Relaxed structures from a DFT study of one CO molecule in organosilicate glass (SiCOH) with two methyl groups to three Si (modelled as Si27C18O45H54)

They can include metastable forms, forms that only their symmetry keeps from distorting, and reference structures, such as a clean host or a free molecule. Many lattices were held, and may come from another functional. Learned potentials proposed many of the starting structures, and made any amorphous part.

A cell of the film with one added CO (19 C, 54 H, 46 O and 27 Si atoms), relaxed in r2SCAN+rVV10:
146
Lattice="12.579 0.0609 0.2249 0.062 11.8359 0.0011 0.2299 -0.0009 12.4264" pbc="T T T"
O 0.972 9.784 0.092
Si 2.488 9.252 0.327
O 8.204 11.168 0.292
O 11.908 0.132 0.445
H 2.931 4.247 0.363
H 7.333 8.191 0.417
C 6.483 8.879 0.495
Si 4.37 11.766 0.502
H 9.325 6.297 0.65
O 3.416 10.501 0.784
Si 2.172 1.988 0.989
O 3.637 1.291 1.069
H 11.544 3.023 1.124
C 2.295 3.808 1.135
H 1.298 4.257 1.063
H 5.732 8.422 1.148
C 10.881 9.413 1.115
Si 12.323 10.536 1.12
H 5.684 6.172 1.194
Si 7.028 10.495 1.195
O 5.782 11.548 1.254
H 5.343 4.44 1.42
H 9.825 4.77 1.386
H 2.055 7.048 1.362
C 9.83 5.856 1.514
H 10.873 6.188 1.501
H 9.982 9.929 1.456
C 2.52 7.992 1.669
H 11.059 8.55 1.763
C 5.243 5.433 1.868
H 4.179 5.657 1.951
H 3.541 7.778 1.998
H 2.705 4.064 2.115
O 1.218 1.44 2.172
O 0.235 10.822 2.425
H 9.018 1.901 2.495
H 1.973 8.372 2.54
O 7.627 10.312 2.693
Si 0.441 0.414 3.136
Si 9.01 6.309 3.095
O 8.545 7.863 3.075
O 7.686 5.377 3.328
Si 6.064 5.474 3.504
C 8.841 1.733 3.564
H 8.429 0.725 3.667
O 11.62 1.167 3.765
Si 8.221 9.287 3.803
H 8.084 2.454 3.891
H 2.86 5.378 3.872
H 10.532 10.124 3.853
H 1.103 5.359 4.145
O 10.056 6.074 4.333
O 5.686 6.862 4.283
O 1.363 0.151 4.44
O 5.547 4.227 4.405
Si 10.41 1.968 4.482
O 10.807 3.557 4.536
C 2.08 5.409 4.637
C 9.744 9.94 4.589
O 7.055 9.03 4.927
H 2.161 6.381 5.137
H 5.081 1.363 5.249
O 2.01 2.591 5.198
H 9.574 10.861 5.152
H 10.114 9.182 5.289
Si 10.323 4.863 5.371
Si 6.401 7.666 5.498
Si 1.613 1.111 5.717
H 6.749 1.744 5.708
Si 5.343 3.699 5.94
Si 2.295 4.059 5.866
O 10.315 1.464 6.038
C 5.698 1.904 5.973
O 7.59 6.749 6.111
O 8.954 4.511 6.176
O 3.823 4.057 6.442
O 11.491 5.293 6.417
H 7.382 11.096 6.448
O 0.261 1.133 6.585
O 2.786 0.531 6.655
O 5.32 7.956 6.65
H 11.722 9.273 6.768
O 6.385 4.511 6.905
Si 7.774 5.35 6.934
H 12.736 7.833 6.903
H 5.534 1.462 6.958
O 1.221 4.237 7.089
O 4.068 10.152 7.217
Si 11.356 1.583 7.275
H 8.762 10.383 7.299
H 8.415 0.288 7.391
C 7.983 11.149 7.361
C 12.12 8.535 7.474
Si 12.22 4.514 7.668
Si 2.92 11.164 7.733
O 11.424 3.095 7.844
O 1.505 10.405 7.785
H 11.275 7.978 7.89
Si 4.857 8.9 7.869
O 10.851 0.545 8.4
Si 0.494 9.377 8.533
H 9.143 6.423 8.624
C 8.276 5.755 8.651
O 6.129 9.449 8.705
H 4.065 2.828 8.796
O 3.894 8.063 8.844
Si 6.927 10.872 8.826
O 5.807 0.272 8.96
H 8.547 4.864 9.223
H 7.471 6.284 9.172
O 3.282 11.718 9.209
C 12.096 5.406 9.264
H 12.589 6.38 9.253
H 2.503 5.449 9.477
O 1.343 8.378 9.494
H 11.056 5.537 9.574
O 12.044 10.31 9.669
C 4.213 2.478 9.824
Si 11.414 11.786 9.823
Si 4.5 0.666 9.854
H 12.595 4.793 10.022
Si 2.79 7.831 10.012
H 8.019 2.076 10.126
H 5.048 3.042 10.25
O 7.783 10.779 10.203
O 12.452 0.99 10.415
H 3.305 2.721 10.386
C 2.713 6.032 10.38
H 3.679 5.697 10.773
O 10.166 11.688 10.826
C 7.945 1.664 11.139
H 1.943 5.804 11.124
Si 8.598 11.755 11.215
O 4.779 0.083 11.34
O 3.25 8.668 11.331
C 6.642 4.992 11.361
H 6.903 1.736 11.464
H 8.54 2.293 11.808
O 7.67 4.883 11.831
H 6.276 8.998 11.923
Si 12.671 1.378 11.981
O 1.692 1.551 12.001
H 12.075 3.786 11.979
H 10.658 2.757 12.203
C 11.713 2.876 12.465
H 10.923 9.052 12.524

A cell of the film (18 C, 54 H, 45 O and 27 Si atoms), relaxed in r2SCAN+rVV10:
144
Lattice="12.579 0.0609 0.2249 0.062 11.8359 0.0011 0.2299 -0.0009 12.4264" pbc="T T T"
O 0.988 9.744 0.121
H 7.357 8.223 0.323
Si 2.515 9.24 0.345
O 8.211 11.202 0.299
O 11.967 0.127 0.428
H 2.947 4.254 0.38
C 6.504 8.903 0.422
Si 4.389 11.769 0.505
H 9.013 5.928 0.675
O 3.427 10.508 0.776
Si 2.202 2.001 1.012
H 5.749 8.416 1.049
O 3.659 1.291 1.077
H 6.007 6.164 1.149
C 10.881 9.431 1.096
Si 12.341 10.531 1.12
H 11.619 3.026 1.191
C 2.376 3.814 1.202
H 1.393 4.295 1.241
Si 7.039 10.494 1.181
H 5.529 4.467 1.329
H 10.648 6.231 1.284
O 5.792 11.543 1.269
H 2.152 7.033 1.405
H 9.988 9.954 1.44
H 9.896 4.647 1.518
C 9.703 5.724 1.5
H 4.377 5.756 1.697
C 2.585 7.995 1.7
H 11.046 8.556 1.732
C 5.427 5.468 1.762
H 3.611 7.821 2.039
H 2.896 4.029 2.139
O 1.24 1.43 2.178
O 0.233 10.822 2.429
H 9.032 1.859 2.489
H 2.022 8.368 2.563
O 7.631 10.265 2.677
O 8.511 7.8 3.031
Si 0.448 0.413 3.139
Si 8.983 6.249 3.106
O 7.689 5.309 3.449
Si 6.058 5.441 3.487
C 8.85 1.703 3.56
H 8.451 0.692 3.673
O 11.632 1.18 3.767
Si 8.216 9.224 3.776
H 10.535 10.049 3.825
H 8.082 2.419 3.871
H 2.829 5.399 3.862
H 1.075 5.371 4.149
O 5.439 4.171 4.286
O 10.067 6.073 4.32
O 5.673 6.797 4.322
O 1.36 0.14 4.449
Si 10.411 1.966 4.485
O 10.787 3.558 4.539
C 2.055 5.419 4.633
C 9.749 9.858 4.561
O 7.059 8.97 4.907
H 4.993 1.289 5.144
H 2.135 6.385 5.144
H 9.579 10.775 5.13
O 1.951 2.597 5.179
H 10.12 9.095 5.254
Si 10.338 4.876 5.376
Si 6.388 7.631 5.52
H 6.677 1.657 5.553
Si 1.595 1.114 5.718
C 5.636 1.829 5.846
Si 5.3 3.629 5.827
Si 2.276 4.057 5.848
O 10.314 1.46 6.04
O 8.998 4.546 6.232
O 7.556 6.734 6.199
O 3.812 4.013 6.396
O 11.537 5.309 6.384
H 7.383 11.062 6.437
O 0.25 1.115 6.596
O 5.298 7.992 6.646
O 2.784 0.566 6.656
H 5.495 1.395 6.839
O 6.387 4.415 6.755
H 11.693 9.369 6.823
Si 7.735 5.292 6.949
H 12.718 7.932 6.9
O 1.237 4.247 7.101
O 4.083 10.203 7.245
H 8.418 0.286 7.344
Si 11.351 1.595 7.279
H 8.775 10.38 7.294
C 7.992 11.144 7.344
C 12.109 8.615 7.5
Si 12.232 4.532 7.654
O 11.431 3.116 7.82
O 1.525 10.452 7.829
Si 2.935 11.218 7.754
H 11.274 8.044 7.918
Si 4.862 8.935 7.876
O 10.843 0.583 8.425
Si 0.501 9.43 8.565
C 8.047 5.546 8.743
O 6.141 9.471 8.714
O 3.894 8.097 8.848
Si 6.949 10.892 8.824
H 4.157 2.9 8.854
H 8.821 6.305 8.898
O 5.835 0.299 8.958
H 8.372 4.62 9.229
C 12.063 5.442 9.236
H 7.136 5.895 9.241
H 12.579 6.404 9.237
O 3.304 11.805 9.215
H 2.48 5.472 9.449
H 11.009 5.606 9.482
O 1.343 8.412 9.513
O 12.062 10.368 9.712
Si 4.545 0.708 9.867
C 4.306 2.529 9.875
Si 11.424 11.843 9.85
H 12.499 4.828 10.031
Si 2.79 7.85 10.013
H 7.944 2.089 10.123
O 7.818 10.818 10.195
H 5.166 3.055 10.303
O 12.461 1.058 10.427
C 2.701 6.046 10.355
H 3.412 2.787 10.451
H 3.666 5.699 10.74
O 10.18 11.755 10.86
C 7.932 1.704 11.149
H 1.935 5.816 11.103
Si 8.606 11.8 11.225
O 4.811 0.091 11.344
O 3.265 8.655 11.345
H 6.907 1.772 11.527
H 8.554 2.36 11.767
H 6.305 9.058 11.852
Si 12.702 1.408 11.999
O 1.72 1.605 12.013
H 12.042 3.798 12.033
H 10.668 2.727 12.334
C 11.732 2.878 12.537
H 10.923 9.086 12.499

A cell of the film with one added CO (19 C, 54 H, 46 O and 27 Si atoms), relaxed in r2SCAN+rVV10:
146
Lattice="12.1381 -0.1756 0.0355 -0.1779 12.2876 0.3125 0.0369 0.3095 12.2571" pbc="T T T"
O 1.051 7.268 0.193
H 10.792 5.075 0.373
H 9.215 3.161 0.597
H 3.88 9.615 0.602
C 4.338 10.611 0.552
C 9.742 2.223 0.785
O 1.828 11.829 0.785
H 8.997 1.43 0.913
Si 10.582 9.276 1
H 5.352 10.545 0.953
O 4.055 1.052 1.083
O 7.071 4.531 1.082
O 4.664 6.858 1.216
Si 5.462 1.806 1.274
C 11.329 5.136 1.324
H 8.512 10.549 1.323
O 11.624 10.501 1.298
H 12.006 4.28 1.374
H 8.216 8.803 1.387
Si 0.099 6.893 1.461
Si 3.289 11.817 1.462
O 6.591 0.731 1.743
H 10.274 2.329 1.736
O 11.166 7.925 1.672
C 8.914 9.595 1.679
H 10.591 5.043 2.129
O 5.401 2.988 2.392
Si 6.508 4.189 2.593
O 1.033 6.796 2.783
Si 4.94 6.818 2.8
H 8.927 9.632 2.772
O 3.154 11.478 3.046
O 8.619 0.02 3.243
H 11.697 -0.028 3.196
O 5.74 5.479 3.203
O 5.852 8.098 3.2
O 6.386 10.673 3.203
H 8.443 2.865 3.339
O 2.152 9.094 3.416
Si 6.835 12.22 3.396
O 3.544 6.846 3.605
C 7.871 3.715 3.72
Si 2.081 7.51 3.768
H 11.095 10.581 3.829
H 1.408 1.079 3.942
H 8.558 4.557 3.862
H 0.946 2.788 4.093
Si 5.874 9.429 4.107
Si 2.947 10.31 4.133
C 11.118 11.582 4.268
O 6.293 0.554 4.392
H 2.62 2.288 4.365
H 10.865 6.013 4.358
C 1.575 1.994 4.513
O 4.386 9.754 4.647
H 7.481 3.434 4.703
H 10.77 7.734 4.752
Si 9.454 12.092 4.827
H 11.812 11.549 5.113
C 10.88 6.732 5.182
O 9.638 1.215 5.326
O 1.592 7.334 5.29
O 6.859 9.24 5.372
O 2.159 10.85 5.429
H 10.009 6.541 5.818
O 8.848 10.916 5.778
Si 5.858 0.379 5.96
H 10.173 4.169 6.022
C 6.236 6.437 6.13
Si 0.3 6.791 6.12
Si 1.248 1.801 6.319
O 4.099 12.361 6.322
H 5.679 2.766 6.447
O 0.616 5.247 6.534
O 7.256 6.066 6.473
Si 7.561 10.226 6.481
O 11.816 1.63 6.748
Si 10.213 1.831 6.723
H 3.716 5.544 6.813
Si 2.746 11.582 6.779
O 1.844 0.411 6.92
C 6.19 1.915 6.91
C 9.791 3.61 6.879
O 6.492 11.389 6.896
H 7.259 2.13 6.976
H 8.716 3.788 6.953
O 1.982 3.036 7.086
O 0.182 7.713 7.448
Si 1.636 4.534 7.593
H 8.772 8.44 7.554
H 10.27 4.017 7.777
C 3.2 5.488 7.777
H 3.761 9.601 7.783
O 9.524 0.982 7.925
H 5.802 1.81 7.929
C 8.067 9.2 7.907
H 3.01 6.512 8.115
C 3.062 10.374 8.121
H 7.205 8.688 8.343
H 2.135 9.886 8.434
H 3.874 5.012 8.5
H 8.562 9.784 8.686
O 0.803 4.423 8.989
H 9.692 6.906 9.009
H 3.493 10.868 8.999
Si 12.021 7.715 9.059
O 11.769 9.31 9.292
Si 9.478 0.406 9.433
H 7.015 11.805 9.539
H 7.123 4.215 9.571
H 10.806 5.647 9.576
C 10.578 6.716 9.624
O 1.232 7.466 9.826
O 10.126 11.29 9.771
H 2.043 1.743 10.032
H 7.206 1.066 10.092
H 6.234 7.735 10.066
H 3.32 2.967 10.15
C 7.561 12.405 10.275
O 10.195 1.47 10.424
H 8.114 5.403 10.427
Si 11.224 10.311 10.423
Si 1.116 3.963 10.518
C 7.65 4.415 10.512
C 2.374 2.628 10.589
H 8.448 3.672 10.607
H 10.322 6.974 10.658
O 0.293 11.368 11.042
C 6.148 7.956 11.135
O 11.834 3.354 11.214
Si 1.839 6.881 11.197
O 3.411 7.239 11.204
H 5.92 9.021 11.243
H 7.531 11.88 11.236
O 1.64 5.282 11.319
H 2.58 2.331 11.621
O 5.18 5.32 11.611
H 7.126 7.771 11.594
O 10.543 9.438 11.624
Si 10.963 2.081 11.714
H 4.433 11.203 11.752
Si 6.459 4.349 11.907
Si 4.841 6.898 11.878
O 5.94 2.808 12.125
O 11.994 0.978 12.312
Si 0.356 11.986 12.551

A cell of the film with one added CO (19 C, 54 H, 46 O and 27 Si atoms), relaxed in r2SCAN+rVV10:
146
Lattice="12.1381 -0.1756 0.0355 -0.1779 12.2876 0.3125 0.0369 0.3095 12.2571" pbc="T T T"
H 10.685 5.26 0.316
C 4.441 10.603 0.533
H 3.972 9.612 0.567
O 1.941 11.853 0.635
H 9.273 3.118 0.686
C 9.862 2.213 0.859
Si 10.663 9.359 0.978
H 5.438 10.528 0.975
O 4.154 1.049 1.053
H 9.17 1.389 1.064
O 7.12 4.554 1.108
O 4.691 6.862 1.212
O 11.731 10.568 1.238
Si 5.568 1.783 1.278
H 11.864 4.348 1.252
C 11.242 5.245 1.259
H 8.28 8.954 1.3
H 8.624 10.691 1.28
Si 0.097 6.944 1.446
Si 3.363 11.821 1.393
C 2.073 3.473 1.632
C 8.99 9.72 1.628
O 11.225 8.021 1.694
O 6.677 0.693 1.758
H 10.459 2.374 1.762
O 2.861 4.243 1.909
H 10.512 5.154 2.071
O 5.496 2.952 2.405
Si 6.551 4.196 2.614
H 8.971 9.735 2.721
O 1.03 6.773 2.765
Si 4.948 6.806 2.797
O 3.143 11.478 2.966
O 5.733 5.461 3.21
O 5.861 8.081 3.215
O 6.443 10.647 3.236
O 8.664 0.002 3.323
O 2.149 9.089 3.348
H 8.511 2.917 3.37
Si 6.886 12.195 3.432
H 11.489 11.887 3.505
O 3.547 6.848 3.595
Si 2.082 7.512 3.733
C 7.916 3.753 3.752
H 8.582 4.608 3.91
H 0.772 1.315 3.975
H 10.963 10.3 4.044
Si 5.869 9.414 4.119
Si 2.932 10.317 4.059
H 2.337 2.08 4.268
H 0.861 3.056 4.314
O 6.312 0.538 4.405
H 10.882 5.972 4.355
C 11.08 11.342 4.359
C 1.282 2.076 4.567
O 4.366 9.77 4.594
H 7.516 3.454 4.725
H 10.773 7.697 4.724
Si 9.471 12.013 4.917
C 10.894 6.703 5.168
H 11.819 11.349 5.165
O 1.593 7.371 5.259
O 2.134 10.869 5.344
O 9.766 1.144 5.393
O 6.791 9.212 5.427
H 10.028 6.513 5.811
O 4.223 0.119 5.941
O 8.767 10.907 5.881
Si 5.815 0.38 5.956
H 10.202 4.128 6.006
Si 0.325 6.784 6.093
Si 1.171 1.815 6.388
H 5.689 2.773 6.444
O 0.681 5.237 6.467
Si 7.464 10.206 6.545
Si 2.711 11.592 6.702
Si 10.197 1.825 6.809
H 8.676 3.79 6.842
H 3.801 5.503 6.787
O 1.79 0.392 6.867
C 6.154 1.904 6.922
C 9.754 3.608 6.856
O 6.383 11.37 6.927
O 11.795 1.667 7.003
H 7.225 2.084 7.039
O 2.013 3.019 7.095
O 0.208 7.681 7.436
Si 1.683 4.54 7.554
H 8.614 8.396 7.638
C 3.254 5.486 7.736
H 3.784 9.63 7.685
H 10.169 4.05 7.769
H 5.72 1.805 7.923
O 9.424 1.022 7.993
H 3.057 6.521 8.033
C 7.936 9.184 7.984
C 3.052 10.37 8.026
H 2.137 9.843 8.311
H 7.054 8.707 8.418
H 3.903 5.035 8.495
H 8.449 9.754 8.762
O 0.83 4.488 8.941
H 3.447 10.861 8.921
H 9.724 6.906 8.976
Si 12.042 7.722 9.041
O 11.774 9.32 9.24
Si 9.433 0.381 9.479
H 7.214 4.224 9.602
H 10.818 5.665 9.612
C 10.595 6.736 9.617
H 6.983 11.75 9.567
O 10.129 11.293 9.742
O 1.255 7.506 9.822
H 2.065 1.808 9.933
H 3.314 3.048 10.144
H 6.307 7.612 10.073
H 7.166 0.956 10.212
C 7.532 12.312 10.33
H 8.134 5.475 10.449
Si 11.254 10.331 10.375
O 10.13 1.424 10.504
C 2.362 2.673 10.538
Si 1.087 3.994 10.469
C 7.721 4.467 10.544
H 10.314 7.033 10.634
H 8.554 3.767 10.66
O 0.333 11.402 10.953
O 11.783 3.371 11.108
C 6.159 7.911 11.115
H 5.889 8.971 11.131
Si 1.838 6.894 11.192
O 3.423 7.184 11.206
O 1.572 5.305 11.309
H 7.526 11.728 11.258
H 2.539 2.333 11.561
O 5.209 5.281 11.643
H 7.118 7.797 11.633
O 10.618 9.467 11.607
Si 10.991 2.086 11.707
H 4.583 11.192 11.736
Si 6.525 4.357 11.932
Si 4.857 6.863 11.882
O 6.064 2.795 12.141
O 12.107 1.029 12.226
O 1.107 7.611 12.445
Si 0.449 12.03 12.455

A cell of the film with one added CO (19 C, 54 H, 46 O and 27 Si atoms), relaxed in r2SCAN+rVV10:
146
Lattice="12.1381 -0.1756 0.0355 -0.1779 12.2876 0.3125 0.0369 0.3095 12.2571" pbc="T T T"
O 12.068 0.652 0.175
O 1.205 7.193 0.202
H 10.855 5.133 0.324
C 4.437 10.548 0.44
Si 0.367 11.632 0.382
H 3.982 9.549 0.45
H 9.315 3.15 0.617
C 9.863 2.233 0.842
O 1.907 11.719 0.785
H 5.447 10.469 0.852
H 9.135 1.43 1.01
O 4.133 0.946 1.092
O 7.169 4.407 1.089
Si 10.733 9.167 1.179
Si 5.55 1.678 1.284
H 12.04 4.218 1.254
C 11.411 5.111 1.265
O 4.646 6.617 1.28
O 11.68 10.479 1.415
Si 3.389 11.7 1.415
Si 0.28 6.793 1.483
H 8.576 10.267 1.521
H 8.435 8.511 1.671
O 6.656 0.582 1.755
H 10.397 2.393 1.783
O 11.452 7.88 1.843
C 9.07 9.371 1.909
H 10.687 5.008 2.081
O 5.507 2.86 2.4
Si 6.632 4.043 2.605
O 1.237 6.541 2.771
Si 5.034 6.631 2.843
H 9.106 9.459 2.998
O 3.31 11.283 2.98
O 5.892 5.331 3.244
O 5.93 7.942 3.16
O 6.474 10.5 3.172
H 8.524 2.647 3.34
O 2.313 8.881 3.331
H 11.75 -0.048 3.352
H 0.071 2.427 3.424
Si 6.847 12.058 3.417
H 1.481 3.488 3.571
C 8.007 3.539 3.703
O 3.688 6.644 3.736
O 8.44 12.206 3.651
H 8.74 4.349 3.788
Si 2.221 7.321 3.777
H 11.167 10.548 3.926
C 0.599 3.108 4.099
Si 5.964 9.261 4.086
Si 3.059 10.121 4.063
H 12.082 3.786 4.343
O 6.197 0.323 4.382
H 10.904 6.19 4.409
C 11.143 11.539 4.386
O 4.481 9.592 4.639
H 7.635 3.319 4.709
H 10.817 7.897 4.856
Si 9.453 11.993 4.92
O 1.989 0.956 5.303
C 10.929 6.883 5.256
O 1.667 7.246 5.282
O 6.953 9.062 5.346
O 2.191 10.673 5.299
H 11.802 11.506 5.257
O 9.599 1.107 5.437
Si 1.089 2.253 5.655
H 10.06 6.675 5.89
O 8.875 10.791 5.854
Si 5.804 0.161 5.965
H 10.096 4.098 6.172
Si 0.355 6.906 6.178
Si 2.452 11.926 6.318
H 5.695 2.562 6.378
O 4.056 12.126 6.44
Si 7.579 10.05 6.495
O 11.928 1.607 6.561
O 1.995 3.213 6.611
O 0.535 5.391 6.736
Si 10.321 1.725 6.763
H 3.716 5.69 6.79
C 6.19 1.714 6.865
H 7.267 1.9 6.889
O 6.469 11.183 6.883
C 9.816 3.474 7.026
H 8.737 3.577 7.184
O 0.348 7.93 7.438
Si 1.689 4.529 7.511
H 9.015 8.52 7.69
C 3.253 5.466 7.757
H 0.581 11.496 7.813
H 5.825 1.658 7.895
H 10.331 3.873 7.907
C 8.079 9.033 7.936
C 1.663 11.607 7.941
O 9.871 0.798 8.013
H 7.322 8.277 8.157
H 3.968 4.88 8.347
H 3.088 6.416 8.274
C 4.525 9.07 8.421
H 2.031 10.698 8.421
H 1.829 12.446 8.626
H 8.26 9.633 8.832
O 0.999 4.079 8.912
H 9.92 6.716 8.884
Si 0.014 7.932 9.021
O 4.454 9.894 9.2
H 11.131 5.542 9.429
O 11.725 9.283 9.402
H 7.037 11.929 9.444
Si 9.546 0.332 9.524
C 10.804 6.583 9.516
H 7.227 4.121 9.58
H 7.291 1.265 9.84
O 1.383 7.56 9.825
C 7.739 0.267 9.861
O 9.983 11.126 10.04
H 2.279 1.633 10.349
H 6.502 7.668 10.294
H 3.497 2.924 10.38
O 10.268 1.357 10.549
Si 1.24 3.851 10.5
C 7.753 4.298 10.526
H 8.22 5.286 10.463
H 8.546 3.55 10.612
H 10.497 6.765 10.553
Si 11.19 10.214 10.59
C 2.54 2.595 10.803
O 0.245 11.339 11.132
O 11.944 3.265 11.185
O 1.673 5.27 11.166
Si 1.957 6.855 11.16
O 3.547 7.136 11.188
H 7.381 12.141 11.173
C 6.31 7.822 11.361
H 6.095 8.883 11.517
O 5.271 5.181 11.616
H 4.539 11.179 11.653
Si 11.07 2.034 11.78
O 10.654 9.275 11.81
H 2.696 2.429 11.871
Si 6.556 4.218 11.917
Si 4.931 6.748 11.939
H 7.232 7.582 11.903
O 6.045 2.675 12.137

A cell of the film with one added CO (19 C, 54 H, 46 O and 27 Si atoms), relaxed in r2SCAN+rVV10:
146
Lattice="12.1381 -0.1756 0.0355 -0.1779 12.2876 0.3125 0.0369 0.3095 12.2571" pbc="T T T"
H 10.824 5.176 0.282
C 4.502 10.621 0.519
H 4.047 9.623 0.566
O 1.999 11.86 0.564
H 9.304 3.13 0.684
C 9.893 2.229 0.874
O 4.2 1.062 1.029
O 7.177 4.584 1.045
Si 10.729 9.349 0.986
H 5.498 10.567 0.964
H 9.2 1.409 1.092
C 11.352 5.211 1.239
O 4.657 6.838 1.161
O 11.813 10.549 1.239
Si 5.589 1.838 1.254
H 12.005 4.336 1.285
H 8.332 9.004 1.286
H 8.732 10.728 1.35
Si 0.174 6.932 1.417
Si 3.404 11.837 1.355
O 11.286 7.997 1.678
C 9.065 9.73 1.655
O 6.718 0.806 1.812
H 10.487 2.406 1.777
H 10.604 5.126 2.035
O 5.468 3.065 2.318
Si 6.589 4.253 2.549
O 1.115 6.758 2.729
Si 4.99 6.867 2.732
H 9.038 9.696 2.747
O 3.138 11.498 2.921
O 5.833 5.557 3.149
O 5.872 8.184 3.077
Si 7.073 -0.011 3.162
O 6.436 10.74 3.232
H 8.492 2.894 3.32
O 2.156 9.099 3.318
O 8.672 0.036 3.39
O 3.623 6.906 3.583
H 11.479 11.707 3.588
C 7.911 3.737 3.706
Si 2.134 7.522 3.711
H 8.598 4.566 3.906
H 1.82 1.731 4.044
Si 2.93 10.339 4.018
Si 5.87 9.466 4.056
H 0.078 1.458 4.155
O 3.155 4.095 4.242
H 10.84 10.179 4.179
H 0.728 3.096 4.326
H 10.938 5.946 4.339
O 6.315 0.611 4.449
C 11.025 11.223 4.457
C 0.905 2.041 4.561
H 10.823 7.683 4.646
O 4.368 9.799 4.551
H 7.467 3.428 4.658
C 4.06 3.69 4.796
Si 9.45 11.993 4.995
C 10.941 6.706 5.126
O 1.644 7.365 5.234
O 2.123 10.892 5.294
H 11.761 11.209 5.267
O 6.79 9.201 5.354
O 9.806 1.115 5.472
H 10.069 6.537 5.767
O 4.158 0.208 5.896
Si 5.762 0.393 5.977
H 10.14 4.116 6.039
O 8.689 10.932 5.963
Si 0.361 6.808 6.07
Si 1.054 1.824 6.387
O 0.691 5.268 6.481
Si 7.373 10.181 6.536
H 5.819 2.752 6.622
Si 2.668 11.639 6.651
O 1.702 0.396 6.804
H 8.585 3.749 6.81
H 3.785 5.593 6.787
Si 10.155 1.831 6.893
C 9.665 3.602 6.88
O 6.243 11.304 6.885
O 1.987 3.014 7.004
C 6.158 1.814 7.068
O 11.748 1.714 7.166
H 7.226 1.87 7.29
O 0.236 7.736 7.393
Si 1.694 4.523 7.532
H 3.746 9.678 7.632
C 3.279 5.441 7.746
H 8.471 8.349 7.66
H 10.023 4.076 7.801
H 5.628 1.685 8.02
C 7.777 9.134 7.978
C 3.027 10.428 7.98
O 9.359 1.034 8.065
H 3.095 6.428 8.184
H 6.867 8.653 8.346
H 2.112 9.913 8.285
H 3.963 4.9 8.409
H 8.241 9.69 8.796
O 0.858 4.439 8.926
H 9.75 6.926 8.921
H 3.443 10.921 8.865
Si -0.069 7.922 8.968
O 11.804 9.34 9.236
Si 9.415 0.353 9.532
H 10.853 5.679 9.534
H 7.269 4.166 9.553
C 10.622 6.749 9.56
O 10.102 11.262 9.738
H 6.958 11.735 9.652
O 1.277 7.504 9.78
H 2.121 1.783 10.022
H 6.4 7.646 10.093
H 3.348 3.055 10.165
H 7.166 0.918 10.333
H 8.148 5.477 10.354
Si 11.261 10.339 10.371
C 7.525 12.277 10.417
Si 1.111 3.979 10.464
C 7.767 4.46 10.485
O 10.152 1.366 10.559
C 2.404 2.682 10.581
H 8.622 3.792 10.626
H 10.34 7.023 10.583
O 0.319 11.447 10.935
O 11.807 3.343 11.096
Si 1.87 6.891 11.147
O 3.46 7.166 11.122
C 6.215 7.912 11.137
H 5.973 8.977 11.184
O 1.581 5.309 11.283
H 7.537 11.669 11.328
H 2.595 2.397 11.618
O 5.254 5.281 11.585
O 10.659 9.468 11.614
Si 11.02 2.072 11.73
H 7.151 7.754 11.688
H 4.642 11.196 11.718
Si 4.88 6.855 11.83
Si 6.576 4.365 11.877
O 6.118 2.804 12.104
O 12.144 1.035 12.278
O 1.17 7.623 12.41
Si 0.488 12.038 12.447
